Relaxed surfaces of CaNa2Mn2GeV2O12 (I41/acd)

Miller indices refer to the conventional cell with roughly a = 12.1 Å, c = 12.8 Å. A slab's termination, or an adsorbate's site, needn't be the most stable one. Unless it was free, the lattice is the bulk crystal's, which may come from another functional.

A (110) slab (4 Ca, 4 Ge, 8 Mn, 8 Na, 48 O and 8 V atoms, net moment 4 μB), relaxed in r2SCAN with the first 36 atoms held:
80
Lattice="10.6574 0 0 -3.0162 10.2217 0 0 0 23.556" pbc="T T F"
O 8.207 2.365 8.876
O 4.763 7.856 8.876
O 2.315 1.487 8.962
O -0.003 8.735 8.962
V 4.691 4.46 9.441
V 8.279 5.762 9.441
Na 4.489 0.628 9.479
Na -2.176 9.594 9.479
O 5.618 3.001 9.564
O 0.331 3.202 9.639
O 1.981 7.02 9.639
O 7.352 7.22 9.564
O 3.033 4.212 9.726
O -0.72 6.01 9.726
O 6.685 0.474 10.435
O 6.285 9.747 10.435
Mn 1.91 2.555 10.528
Mn 7.239 2.555 10.528
Mn 0.402 7.666 10.528
Mn 5.731 7.666 10.528
O 7.794 4.637 10.62
O 5.176 5.585 10.62
O 0.788 0.899 11.33
O 1.525 9.323 11.33
O 3.489 1.909 11.417
O -1.177 8.313 11.417
O 8.86 2.11 11.492
O 4.11 8.112 11.492
V 9.787 0.651 11.615
Na -0.668 4.483 11.577
Na 2.981 5.739 11.577
V 3.183 9.571 11.615
O 1.505 3.624 12.093
O 0.807 6.598 12.093
O 6.271 2.745 12.18
O 6.699 7.476 12.18
O 2.596 2.846 6.407
O 0.293 7.707 6.522
O 7.496 1.37 6.636
O 6.281 8.988 6.583
Mn 7.56 10.078 6.56
O -1.161 10.115 6.676
Mn 3.376 4.528 6.826
O -0.372 3.575 7.04
O 4.152 0.72 7.176
Na 6.963 3.415 7.235
O 2.657 6.25 7.165
V 2.606 1.4 7.284
Na 6.355 6.885 7.407
V 0.621 9.03 7.403
Ca 0.324 5.545 7.742
O 2.413 8.956 7.75
O 5.029 4.937 7.781
O 8.128 5.313 7.839
O 10.275 0.83 8.051
Ca 4.947 10.21 8.285
Ge -0.74 2.578 8.37
Ge 3.095 7.436 8.39
Ge 4.604 2.324 12.666
Ge -2.248 7.69 12.686
Ca 6.456 5.099 12.771
O 8.767 5.941 13.004
O 9.635 0.201 13.216
Ca 1.834 0.434 13.313
O 3.922 3.844 13.306
O 3.522 10.047 13.274
Na 7.863 1.775 13.649
V 2.131 3.919 13.652
V 1.098 6.51 13.772
Na 5.453 8.525 13.82
O 4.167 1.138 13.891
O 2.644 5.829 13.88
O -1.879 8.686 14.016
Mn 1.87 9.639 14.232
O 0.347 5.005 14.381
O 5.992 6.482 14.42
O 1.801 2.597 14.533
O 7.79 3.878 14.473
Mn 9.068 4.969 14.496
O 1.092 7.956 14.649

A (110) slab with O added as an adsorbate (4 Ca, 4 Ge, 8 Mn, 8 Na, 49 O and 8 V atoms, net moment 4 μB), relaxed in r2SCAN with the first 22 atoms held:
81
Lattice="10.6574 0 0 -3.0162 10.2217 0 0 0 23.556" pbc="T T F"
O 2.596 2.846 6.407
O 0.293 7.707 6.522
O 7.496 1.37 6.636
O 6.281 8.988 6.583
Mn 7.56 10.078 6.56
O -1.161 10.115 6.676
Mn 3.376 4.528 6.826
O -0.372 3.575 7.04
O 4.152 0.72 7.175
Na 6.963 3.415 7.234
O 2.657 6.25 7.165
V 2.606 1.4 7.283
Na 6.355 6.885 7.407
V 0.621 9.03 7.403
Ca 0.324 5.545 7.742
O 2.413 8.956 7.749
O 5.029 4.937 7.781
O 8.128 5.313 7.839
O 10.275 0.83 8.051
Ca 4.947 10.21 8.285
Ge -0.74 2.578 8.37
Ge 3.095 7.436 8.389
O 4.73 7.813 8.83
O 2.233 1.506 8.923
O 8.246 2.316 8.909
O 0.01 8.861 8.944
O 3.068 4.051 9.405
V 4.738 4.311 9.385
V 8.274 5.843 9.416
O 5.637 2.829 9.465
O 7.317 7.297 9.491
Na 4.463 0.737 9.597
Na -2.123 9.641 9.617
O 0.251 3.273 9.691
O 1.93 6.964 9.678
O -0.688 6.21 9.751
O 6.604 0.267 10.336
Mn 7.216 2.477 10.479
Mn 1.824 2.647 10.46
O 7.733 4.637 10.481
Mn 5.758 7.651 10.519
O 5.08 5.4 10.644
Mn 0.419 7.665 10.616
O 6.251 9.768 10.566
O 0.741 1.121 11.349
O 3.357 1.856 11.284
O -1.139 8.416 11.349
Na 2.873 5.857 11.392
O 4.133 7.867 11.462
O 8.723 2.199 11.566
Na -0.712 4.375 11.61
O 1.594 9.02 11.589
V 3.297 9.357 11.571
V 9.729 0.775 11.659
O 1.61 3.928 12.028
O 6.151 2.586 12.132
O 6.7 7.438 12.11
Ge -2.205 7.608 12.512
Ge 4.505 2.177 12.556
Ca 6.483 4.946 12.58
O 0.723 6.616 12.626
O 8.695 5.895 12.798
O 3.648 9.969 13.141
Ca 1.789 0.327 13.237
O 9.704 0.331 13.265
O 4.04 3.739 13.317
V 2.277 3.789 13.599
O 4.098 0.939 13.714
Na 7.818 1.848 13.74
O -2.005 8.551 13.936
Mn 1.916 9.46 13.992
O 7.907 3.999 14.236
O 1.698 2.419 14.268
V 0.815 6.489 14.3
Na 6.342 8.551 14.284
O 2.059 5.219 14.562
Mn 8.33 5.591 14.661
O 6.58 6.268 14.686
O 1.38 7.938 14.976
O -0.547 5.867 15.112
O 7.169 6.051 15.983

A (110) slab with O added as an adsorbate (4 Ca, 4 Ge, 8 Mn, 8 Na, 49 O and 8 V atoms, net moment 2 μB), relaxed in r2SCAN with the first 22 atoms held:
81
Lattice="10.6574 0 0 -3.0162 10.2217 0 0 0 23.556" pbc="T T F"
O 2.596 2.846 6.407
O 0.293 7.707 6.522
O 7.496 1.37 6.636
O 6.281 8.988 6.583
Mn 7.56 10.078 6.56
O -1.161 10.115 6.676
Mn 3.376 4.528 6.826
O -0.372 3.575 7.04
O 4.152 0.72 7.175
Na 6.963 3.415 7.234
O 2.657 6.25 7.165
V 2.606 1.4 7.283
Na 6.355 6.885 7.407
V 0.621 9.03 7.403
Ca 0.324 5.545 7.742
O 2.413 8.956 7.749
O 5.029 4.937 7.781
O 8.128 5.313 7.839
O 10.275 0.83 8.051
Ca 4.947 10.21 8.285
Ge -0.74 2.578 8.37
Ge 3.095 7.436 8.389
O 4.728 7.817 8.828
O 2.261 1.506 8.938
O 8.25 2.333 8.916
O -0.032 8.855 8.918
V 4.75 4.329 9.403
V 8.267 5.846 9.418
O 5.642 2.849 9.511
O 3.089 4.036 9.475
O 7.304 7.292 9.493
Na 4.446 0.757 9.614
O 1.903 6.931 9.637
Na -2.138 9.666 9.601
O 0.271 3.243 9.704
O -0.695 6.2 9.741
O 6.627 0.305 10.309
Mn 7.242 2.502 10.504
Mn 1.819 2.619 10.501
O 7.746 4.649 10.509
Mn 5.743 7.68 10.519
O 6.276 9.774 10.529
Mn 0.402 7.669 10.566
O 5.096 5.428 10.653
O -1.152 8.437 11.3
O 1.532 9.124 11.306
O 0.745 1.127 11.43
O 3.35 1.812 11.422
Na 2.874 5.878 11.353
O 4.085 7.92 11.435
V 3.204 9.39 11.5
O 8.739 2.195 11.573
Na -0.714 4.324 11.607
V 9.712 0.749 11.681
O 1.631 3.969 12.049
O 6.701 7.443 12.103
O 6.2 2.649 12.174
O 0.814 6.756 12.515
Ge -2.222 7.701 12.498
Ge 4.571 2.234 12.598
Ca 6.514 5.029 12.634
O 8.803 5.978 12.756
O 3.577 10.077 13.05
Ca 2.042 0.313 13.138
O 9.548 0.239 13.239
O 4.078 3.789 13.341
V 2.306 3.879 13.611
O 4.262 0.954 13.804
Na 7.892 1.773 13.927
O -2 8.704 13.865
O 8.228 3.956 14.203
V 1.002 6.805 14.178
O 1.788 2.486 14.277
Na 6.426 8.477 14.432
O 2.09 5.39 14.49
Mn 8.546 5.572 14.511
Mn 2.475 10.014 14.515
O 1.607 8.375 14.634
O 6.988 6.203 14.676
O -0.397 6.389 15.005
O 6.619 0.31 15.542

A (110) slab with O2H added as an adsorbate (4 Ca, 4 Ge, 1 H, 8 Mn, 8 Na, 50 O and 8 V atoms, net moment 3 μB), relaxed in r2SCAN with the first 22 atoms held:
83
Lattice="10.6574 0 0 -3.0162 10.2217 0 0 0 23.556" pbc="T T F"
O 2.596 2.846 6.407
O 0.293 7.707 6.522
O 7.496 1.37 6.636
O 6.281 8.988 6.583
Mn 7.56 10.078 6.56
O -1.161 10.115 6.676
Mn 3.376 4.528 6.826
O -0.372 3.575 7.04
O 4.152 0.72 7.175
Na 6.963 3.415 7.234
O 2.657 6.25 7.165
V 2.606 1.4 7.283
Na 6.355 6.885 7.407
V 0.621 9.03 7.403
Ca 0.324 5.545 7.742
O 2.413 8.956 7.749
O 5.029 4.937 7.781
O 8.128 5.313 7.839
O 10.275 0.83 8.051
Ca 4.947 10.21 8.285
Ge -0.74 2.578 8.37
Ge 3.095 7.436 8.389
O 4.728 7.819 8.823
O 2.261 1.501 8.941
O 8.246 2.337 8.906
O -0.019 8.849 8.926
O 3.093 4.037 9.45
V 4.75 4.333 9.402
V 8.266 5.848 9.416
O 5.647 2.855 9.51
O 7.306 7.297 9.49
Na 4.454 0.761 9.605
O 1.91 6.938 9.648
Na -2.136 9.639 9.595
O 0.274 3.229 9.704
O -0.696 6.194 9.74
O 6.617 0.301 10.3
Mn 7.253 2.519 10.496
Mn 1.829 2.602 10.498
O 7.738 4.655 10.508
Mn 5.738 7.689 10.511
O 6.27 9.772 10.502
Mn 0.408 7.659 10.589
O 5.08 5.442 10.653
O -1.147 8.422 11.323
O 0.763 1.075 11.425
O 3.373 1.799 11.415
Na 2.862 5.874 11.367
O 4.08 7.939 11.442
O 1.537 9.13 11.366
O 8.767 2.202 11.546
V 3.212 9.41 11.513
Na -0.691 4.371 11.593
V 9.727 0.737 11.659
O 1.633 3.923 12.02
O 6.682 7.458 12.094
O 6.212 2.665 12.166
O 0.783 6.688 12.494
Ge -2.244 7.691 12.508
Ge 4.589 2.209 12.608
Ca 6.46 5.049 12.621
O 8.738 5.961 12.777
Ca 2.124 0.239 13.085
O 3.622 10.143 13.05
O 9.519 0.229 13.212
O 4.079 3.771 13.333
V 2.304 3.809 13.588
Na 7.939 1.864 13.743
O 4.311 0.947 13.819
O -2.018 8.688 13.878
O 1.806 2.399 14.233
V 0.947 6.694 14.177
O 8.208 3.956 14.304
Na 6.367 8.48 14.438
O 2.042 5.281 14.499
Mn 8.462 5.592 14.543
Mn 2.521 9.905 14.486
O 6.885 6.197 14.664
O 1.561 8.198 14.696
O -0.444 6.271 15.03
O 3.907 9.467 15.627
O 2.894 9.764 16.611
H 2.536 8.877 16.803

A (110) slab with O2H added as an adsorbate (4 Ca, 4 Ge, 1 H, 8 Mn, 8 Na, 50 O and 8 V atoms, net moment 5 μB), relaxed in r2SCAN with the first 22 atoms held:
83
Lattice="10.6574 0 0 -3.0162 10.2217 0 0 0 23.556" pbc="T T F"
O 2.596 2.846 6.407
O 0.293 7.707 6.522
O 7.496 1.37 6.636
O 6.281 8.988 6.583
Mn 7.56 10.078 6.56
O -1.161 10.115 6.676
Mn 3.376 4.528 6.826
O -0.372 3.575 7.04
O 4.152 0.72 7.175
Na 6.963 3.415 7.234
O 2.657 6.25 7.165
V 2.606 1.4 7.283
Na 6.355 6.885 7.407
V 0.621 9.03 7.403
Ca 0.324 5.545 7.742
O 2.413 8.956 7.749
O 5.029 4.937 7.781
O 8.128 5.313 7.839
O 10.275 0.83 8.051
Ca 4.947 10.21 8.285
Ge -0.74 2.578 8.37
Ge 3.095 7.436 8.389
O 4.731 7.811 8.823
O 2.275 1.497 8.942
O 8.242 2.339 8.9
O -0.037 8.86 8.92
O 3.082 4.034 9.428
V 4.74 4.32 9.389
V 8.267 5.849 9.419
O 5.639 2.849 9.513
O 7.292 7.282 9.515
Na 4.443 0.761 9.615
O 1.902 6.946 9.644
Na -2.14 9.602 9.594
O 0.284 3.211 9.703
O -0.693 6.207 9.748
O 6.588 0.285 10.269
Mn 7.242 2.482 10.495
Mn 1.848 2.587 10.505
O 7.735 4.655 10.508
Mn 5.713 7.682 10.528
O 6.286 9.738 10.488
O 5.06 5.44 10.636
Mn 0.402 7.675 10.584
Na 2.849 5.845 11.343
O 0.802 1.038 11.397
O 3.411 1.819 11.431
O 4.076 7.893 11.429
O -1.181 8.379 11.392
O 1.462 9.1 11.4
O 8.767 2.175 11.513
V 3.19 9.381 11.492
V 9.757 0.725 11.619
Na -0.684 4.274 11.569
O 1.621 3.907 12.013
O 6.229 2.713 12.202
O 6.66 7.389 12.156
Ca 6.397 5.075 12.498
O 0.805 6.642 12.58
Ge 8.367 7.677 12.583
Ge 4.611 2.204 12.672
O 8.737 5.902 12.759
O 3.609 10.103 12.948
Ca 2.255 0.142 12.999
O 9.56 0.23 13.163
O 4.05 3.798 13.338
V 2.273 3.76 13.588
Na 7.953 1.809 13.722
O 4.354 0.97 13.871
O -2.061 8.666 13.951
O 9.324 3.701 14.087
O 1.837 2.315 14.174
V 0.922 6.626 14.233
Mn 8.828 5.207 14.395
O 1.922 5.181 14.587
Mn 2.57 9.792 14.619
O 7.239 5.29 14.782
O 1.593 8.065 14.751
Na 6.362 8.969 14.774
O -0.613 6.278 15.07
O 4.188 9.562 15.744
O 7.87 0.663 15.774
H 7.762 0.902 16.702

A (110) slab (4 Ca, 4 Ge, 8 Mn, 8 Na, 48 O and 8 V atoms, net moment 4 μB), relaxed in r2SCAN with the first 22 atoms held:
80
Lattice="10.6574 0 0 -3.0162 10.2217 0 0 0 23.556" pbc="T T F"
O 2.596 2.846 6.407
O 0.293 7.707 6.522
O 7.496 1.37 6.636
O 6.281 8.988 6.583
Mn 7.56 10.078 6.56
O -1.161 10.115 6.676
Mn 3.376 4.528 6.826
O -0.372 3.575 7.04
O 4.152 0.72 7.175
Na 6.963 3.415 7.234
O 2.657 6.25 7.165
V 2.606 1.4 7.283
Na 6.355 6.885 7.407
V 0.621 9.03 7.403
Ca 0.324 5.545 7.742
O 2.413 8.956 7.749
O 5.029 4.937 7.781
O 8.128 5.313 7.839
O 10.275 0.83 8.051
Ca 4.947 10.21 8.285
Ge -0.74 2.578 8.37
Ge 3.095 7.436 8.389
O 4.729 7.813 8.826
O 2.247 1.509 8.931
O 8.244 2.329 8.906
O 0 8.86 8.936
O 3.077 4.049 9.44
V 4.742 4.323 9.393
V 8.278 5.853 9.415
O 5.633 2.838 9.477
O 7.32 7.305 9.473
Na 4.458 0.74 9.618
Na -2.141 9.619 9.596
O 0.256 3.263 9.689
O 1.937 6.95 9.674
O -0.679 6.206 9.752
O 6.608 0.283 10.358
Mn 7.219 2.503 10.482
Mn 1.811 2.631 10.474
O 7.742 4.665 10.501
Mn 5.763 7.663 10.511
O 6.248 9.755 10.504
O 5.089 5.416 10.648
Mn 0.432 7.662 10.605
O -1.13 8.397 11.334
O 0.722 1.09 11.354
O 3.334 1.825 11.358
Na 2.873 5.852 11.398
O 8.725 2.19 11.546
O 4.131 7.885 11.462
O 1.56 9.055 11.516
V 9.701 0.737 11.639
Na -0.731 4.324 11.574
V 3.267 9.362 11.575
O 1.561 3.928 12.021
O 6.155 2.652 12.135
O 6.742 7.423 12.087
Ge -2.187 7.636 12.534
Ge 4.525 2.228 12.58
Ca 6.45 5.02 12.633
O 0.805 6.684 12.716
O 8.78 5.905 12.823
Ca 2.014 0.276 13.039
O 3.627 9.98 13.141
O 9.555 0.243 13.208
O 3.995 3.784 13.312
V 2.221 3.748 13.591
Na 7.802 1.798 13.687
O 4.203 0.995 13.771
O -1.975 8.667 13.882
O 1.718 2.318 14.179
O 7.979 3.91 14.247
Mn 2.03 9.563 14.207
Na 6.411 8.453 14.321
V 0.904 6.549 14.385
Mn 8.42 5.504 14.563
O 1.904 5.075 14.665
O 6.886 6.213 14.667
O 1.676 7.919 15.048
O -0.559 6.217 15.171

A (110) slab with OH added as an adsorbate (4 Ca, 4 Ge, 1 H, 8 Mn, 8 Na, 49 O and 8 V atoms, net moment 5 μB), relaxed in r2SCAN with the first 22 atoms held:
82
Lattice="10.6574 0 0 -3.0162 10.2217 0 0 0 23.556" pbc="T T F"
O 2.596 2.846 6.407
O 0.293 7.707 6.522
O 7.496 1.37 6.636
O 6.281 8.988 6.583
Mn 7.56 10.078 6.56
O -1.161 10.115 6.676
Mn 3.376 4.528 6.826
O -0.372 3.575 7.04
O 4.152 0.72 7.175
Na 6.963 3.415 7.234
O 2.657 6.25 7.165
V 2.606 1.4 7.283
Na 6.355 6.885 7.407
V 0.621 9.03 7.403
Ca 0.324 5.545 7.742
O 2.413 8.956 7.749
O 5.029 4.937 7.781
O 8.128 5.313 7.839
O 10.275 0.83 8.051
Ca 4.947 10.21 8.285
Ge -0.74 2.578 8.37
Ge 3.095 7.436 8.389
O 4.729 7.812 8.829
O 2.247 1.512 8.929
O 8.244 2.321 8.912
O 0.008 8.863 8.945
O 3.078 4.058 9.444
V 4.745 4.322 9.393
V 8.28 5.856 9.41
O 5.632 2.834 9.475
O 7.323 7.307 9.473
Na 4.452 0.746 9.621
Na -2.145 9.597 9.608
O 0.252 3.272 9.687
O -0.68 6.208 9.738
O 1.941 6.965 9.681
O 6.594 0.278 10.362
Mn 7.214 2.497 10.486
Mn 1.808 2.637 10.467
O 7.745 4.652 10.483
Mn 5.771 7.665 10.52
O 6.232 9.76 10.509
O 5.103 5.414 10.644
Mn 0.423 7.662 10.609
O 0.718 1.093 11.328
O 3.331 1.841 11.35
Na 2.884 5.835 11.383
O -1.127 8.377 11.353
O 4.135 7.873 11.465
V 9.702 0.745 11.634
O 8.712 2.189 11.558
Na -0.741 4.353 11.591
O 1.574 9.04 11.594
V 3.283 9.354 11.583
O 1.549 3.917 12.016
O 6.145 2.666 12.148
O 6.744 7.434 12.096
Ge 4.51 2.244 12.586
Ca 6.556 5.05 12.566
O 0.758 6.632 12.624
Ge -2.162 7.569 12.572
O 8.739 5.864 12.859
Ca 1.964 0.28 13.051
O 9.591 0.257 13.209
O 3.645 9.959 13.154
O 3.957 3.784 13.337
V 2.185 3.748 13.594
Na 7.786 1.737 13.709
O 4.183 0.995 13.758
O -1.961 8.654 13.886
Mn 1.959 9.51 14.075
O 1.674 2.323 14.183
O 8.015 3.879 14.181
V 0.765 6.52 14.29
Na 6.436 8.491 14.318
O 1.806 5.1 14.631
O 6.929 6.233 14.703
Mn 8.329 5.364 14.823
O 1.494 7.897 14.95
O -0.703 6.16 15.113
O 8.307 4.866 16.548
H 8.969 5.396 17.008

A (110) slab with O2H added as an adsorbate (4 Ca, 4 Ge, 1 H, 8 Mn, 8 Na, 50 O and 8 V atoms, net moment 5 μB), relaxed in r2SCAN with the first 22 atoms held:
83
Lattice="10.6574 0 0 -3.0162 10.2217 0 0 0 23.556" pbc="T T F"
O 2.596 2.846 6.407
O 0.293 7.707 6.522
O 7.496 1.37 6.636
O 6.281 8.988 6.583
Mn 7.56 10.078 6.56
O -1.161 10.115 6.676
Mn 3.376 4.528 6.826
O -0.372 3.575 7.04
O 4.152 0.72 7.175
Na 6.963 3.415 7.234
O 2.657 6.25 7.165
V 2.606 1.4 7.283
Na 6.355 6.885 7.407
V 0.621 9.03 7.403
Ca 0.324 5.545 7.742
O 2.413 8.956 7.749
O 5.029 4.937 7.781
O 8.128 5.313 7.839
O 10.275 0.83 8.051
Ca 4.947 10.21 8.285
Ge -0.74 2.578 8.37
Ge 3.095 7.436 8.389
O 4.729 7.813 8.829
O 2.248 1.512 8.929
O 8.244 2.32 8.912
O 0.005 8.864 8.942
O 3.078 4.056 9.446
V 4.745 4.323 9.393
V 8.279 5.854 9.411
O 5.632 2.834 9.476
O 7.321 7.304 9.477
Na 4.452 0.746 9.621
Na -2.147 9.601 9.607
O 0.252 3.269 9.689
O -0.68 6.208 9.738
O 1.938 6.961 9.677
O 6.594 0.28 10.368
Mn 7.214 2.494 10.487
Mn 1.806 2.634 10.471
O 7.745 4.649 10.481
Mn 5.768 7.668 10.522
O 6.233 9.759 10.503
O 5.101 5.416 10.644
Mn 0.421 7.664 10.603
O 0.716 1.091 11.333
O -1.128 8.382 11.348
O 3.331 1.837 11.354
Na 2.879 5.833 11.384
O 4.129 7.876 11.464
V 9.7 0.74 11.635
O 8.711 2.185 11.561
Na -0.742 4.353 11.597
O 1.565 9.038 11.576
V 3.273 9.353 11.586
O 1.548 3.914 12.02
O 6.146 2.667 12.15
O 6.738 7.439 12.099
Ge 4.511 2.242 12.589
Ca 6.557 5.05 12.557
O 0.76 6.628 12.634
Ge -2.164 7.573 12.564
O 8.735 5.87 12.845
Ca 1.976 0.272 13.043
O 9.582 0.247 13.207
O 3.633 9.956 13.159
O 3.957 3.779 13.339
V 2.185 3.743 13.598
Na 7.791 1.738 13.715
O 4.188 0.991 13.761
O -1.953 8.649 13.885
Mn 1.969 9.516 14.114
O 1.679 2.315 14.184
O 8.03 3.882 14.184
V 0.767 6.514 14.297
Na 6.457 8.493 14.344
O 1.81 5.096 14.638
O 6.912 6.231 14.72
Mn 8.32 5.373 14.819
O 1.489 7.895 14.962
O -0.697 6.129 15.119
O 8.111 5.027 16.587
O 9.192 4.157 16.926
H -0.769 4.794 17.149

A (110) slab with O2H added as an adsorbate (4 Ca, 4 Ge, 1 H, 8 Mn, 8 Na, 50 O and 8 V atoms, net moment 5 μB), relaxed in r2SCAN with the first 22 atoms held:
83
Lattice="10.6574 0 0 -3.0162 10.2217 0 0 0 23.556" pbc="T T F"
O 2.596 2.846 6.407
O 0.293 7.707 6.522
O 7.496 1.37 6.636
O 6.281 8.988 6.583
Mn 7.56 10.078 6.56
O -1.161 10.115 6.676
Mn 3.376 4.528 6.826
O -0.372 3.575 7.04
O 4.152 0.72 7.175
Na 6.963 3.415 7.234
O 2.657 6.25 7.165
V 2.606 1.4 7.283
Na 6.355 6.885 7.407
V 0.621 9.03 7.403
Ca 0.324 5.545 7.742
O 2.413 8.956 7.749
O 5.029 4.937 7.781
O 8.128 5.313 7.839
O 10.275 0.83 8.051
Ca 4.947 10.21 8.285
Ge -0.74 2.578 8.37
Ge 3.095 7.436 8.389
O 4.729 7.814 8.83
O 2.248 1.512 8.93
O 8.244 2.32 8.913
O 0.004 8.864 8.942
O 3.078 4.057 9.444
V 4.745 4.323 9.394
V 8.278 5.855 9.411
O 5.632 2.834 9.479
O 7.319 7.305 9.475
Na 4.451 0.745 9.624
Na -2.147 9.601 9.606
O 0.253 3.27 9.688
O -0.68 6.208 9.739
O 1.938 6.961 9.678
O 6.595 0.282 10.373
Mn 7.214 2.496 10.488
Mn 1.808 2.637 10.469
O 7.743 4.65 10.48
Mn 5.767 7.67 10.521
O 6.234 9.762 10.504
O 5.1 5.415 10.645
Mn 0.42 7.664 10.603
O 0.719 1.093 11.332
O -1.13 8.381 11.347
O 3.333 1.84 11.355
Na 2.883 5.839 11.384
O 4.13 7.878 11.465
V 9.702 0.744 11.634
O 8.712 2.19 11.561
Na -0.741 4.355 11.593
O 1.565 9.039 11.574
V 3.272 9.355 11.59
O 1.55 3.921 12.016
O 6.738 7.44 12.096
O 6.146 2.669 12.155
Ge 4.511 2.244 12.591
Ca 6.553 5.051 12.559
O 0.751 6.634 12.636
Ge -2.164 7.571 12.563
O 8.731 5.867 12.849
Ca 1.977 0.27 13.042
O 9.584 0.251 13.206
O 3.633 9.956 13.164
O 3.956 3.783 13.34
V 2.183 3.748 13.595
Na 7.79 1.743 13.711
O 4.185 0.992 13.763
O -1.954 8.647 13.884
Mn 1.971 9.521 14.126
O 1.677 2.319 14.177
O 8.036 3.882 14.21
V 0.758 6.516 14.299
Na 6.447 8.495 14.333
O 1.803 5.099 14.637
O 6.893 6.23 14.706
Mn 8.307 5.383 14.827
O 1.483 7.896 14.963
O -0.704 6.13 15.13
O 8.083 5.076 16.598
O 9.171 4.238 16.986
H -0.786 4.89 17.137
